Computed properties of Sc5SbP3Se (Cm)

Sc5SbP3Se was built from Sc5As4Se (I4/m; itself a constructed crystal) by replacing As by Sb, then replacing 75% of the Sb by P in an ordered pattern.

r2SCAN: meta-GGA DFT (VASP), gave the structure
PBEsol: plane-wave DFT (VASP), relaxed for itself
PET-OMat-S: machine-learned potential, relaxed for itself

Computing times, on virtual CPUs of a shared Intel Xeon server
Method | k-points | One run
r2SCAN (VASP) | 6×6×6 | 3.1 min on 6 CPUs
PBEsol (VASP) | 6×6×6 | 3.2 min on 2 CPUs
MS0 (VASP) | 6×6×6 | 8.6 min on 2 CPUs
PET-OMat-S | n/a | under 1 s on 1 CPU
One run is the wall time to compute the 10-atom cell from scratch, at fixed geometry with those k-points, plus any analysis of its bands, orbitals and charges, which differs between methods.

The formation energy's elemental references include orthorhombic P. The density of states is a broadened average over interpolated bands, and can be 20% or more from the value at the Fermi level itself.

data_Sc5SbP3Se
_symmetry_space_group_name_H-M 'Cm'
_symmetry_Int_Tables_number 8
_cell_length_a 12.187
_cell_length_b 5.493
_cell_length_c 8.62
_cell_angle_alpha 90
_cell_angle_beta 134.77
_cell_angle_gamma 90
loop_
_atom_site_label
_atom_site_fract_x
_atom_site_fract_y
_atom_site_fract_z
Sc1 0.983 0 0.9881
Sc2 0.1839 0 0.7708
Sc3 0.8126 0 0.2083
Sc4 0.6194 0 0.4257
Sc5 0.4016 0 0.608
P1 0.1022 0 0.3965
P2 0.9019 0 0.6035
Sb1 0.2973 0 0.194
P3 0.6973 0 0.7998
Se1 0.5008 0 0.0053

Method | Formation energy (eV/atom) | Volume per atom (Å³) | Bulk modulus (GPa) | Density of states within 0.4 eV of E_F (states/eV per atom)
r2SCAN | −1.609 | 20.48 | n/a | 0.23
PBEsol | −1.456 | 19.69 | n/a | 0.24
PET-OMat-S | −1.411 | 20.46 | 83 | n/a

It has no band gap in r2SCAN, and the states at the Fermi level are mainly Sc d.

At 0 K, PET-OMat-S finds no imaginary vibration in a supercell of 80 atoms. Its r2SCAN energy of mixing from Sc5Sb4Se and Sc5P4Se in the I4/m structure is +43 meV/atom.